Trigonal CuSiAsO from first principles

This crystal was built from CuSiAsS (R3m; itself a constructed crystal) by replacing S by O.

We optimised the atoms and lattice with plane-wave r2SCAN in our DFT code, keeping the symmetry. For comparison we relaxed it with the hybrid HSE06 (our DFT code) and PBEsol (our DFT code).

Computing times, on virtual CPUs of a shared AMD EPYC server
Method | k-points | One run
r2SCAN (our DFT code) | 11×11×11 | 69 s on 1 CPU
PBEsol (our DFT code) | 11×11×11 | 48 s on 1 CPU
TPSS (VASP) | 11×11×11 | not given
HLE17 (VASP) | 11×11×11 | not given
MN12-SX (VASP) | 6×6×6 | not given
HSE06 (our DFT code) | 10×10×10 | 52 s on 6 CPUs
RPA@r2SCAN (VASP) | n/a | not given
One run is the wall time to compute the 4-atom cell from scratch, at fixed geometry with those k-points, plus any analysis of its bands, orbitals and charges, which differs between methods. The RPA's time for a cell covers about twenty starts of its program, on the primitive cell and several k-meshes, which count as one run.

A machine-learned potential finds that this structure, once disturbed, distorts and gains at least 17 meV per atom.

data_CuSiAsO
_symmetry_space_group_name_H-M 'R3m'
_symmetry_Int_Tables_number 160
_cell_length_a 3.611
_cell_length_b 3.611
_cell_length_c 17.047
_cell_angle_alpha 90
_cell_angle_beta 90
_cell_angle_gamma 120
loop_
_atom_site_label
_atom_site_fract_x
_atom_site_fract_y
_atom_site_fract_z
Si1 0 0 0.5266
O1 0 0 0.6217
Cu1 0 0 0.995
As1 0 0 0.1308

Si has 3 As at 2.34 and 1 O at 1.62 Å; Cu has 1 As at 2.32 and 3 O at 2.19 Å.

Band gap (eV): r2SCAN gives 0.57, HSE06 gives 1.63, PBEsol gives 0.12
Formation energy (eV/atom): r2SCAN gives −0.692, HSE06 gives −0.713, PBEsol gives −0.598
Volume per atom (Å³): r2SCAN gives 16.04, HSE06 gives 16.37, PBEsol gives 15.69
Harmonic-mean electron mass (m_e): r2SCAN gives 0.280, HSE06 gives 0.321
Harmonic-mean hole mass (m_e): r2SCAN gives 0.49, HSE06 gives 0.33
Highest TO phonon at Γ (cm⁻¹): r2SCAN gives 925, HSE06 gives 960, PBEsol gives 881

In r2SCAN the gap is direct; the valence edge is mainly Cu d and As p. The cohesive energies that follow leave out zero-point motion and spin-orbit coupling. Auxiliary-field quantum Monte Carlo (AFQMC, in our DFT code with VASP) gives a cohesive energy of 4.28 ± 0.05 eV/atom at the r2SCAN geometry, while PBEsol gives 4.54, r2SCAN gives 4.25, Hartree-Fock gives 2.29 and the RPA on Hartree-Fock's orbitals gives 3.75.

At 0 K, r2SCAN finds a vibration that is very soft or unstable, though PBEsol finds no imaginary vibration at the zone centre. The RPA's numerical error is about 5 meV per atom in a crystal with a clear gap and 15 in one without, or at times three times that, so it doesn't resolve smaller differences. In RPA@r2SCAN (VASP), at the r2SCAN geometry, this crystal's formation energy from the elements is −0.734 eV/atom.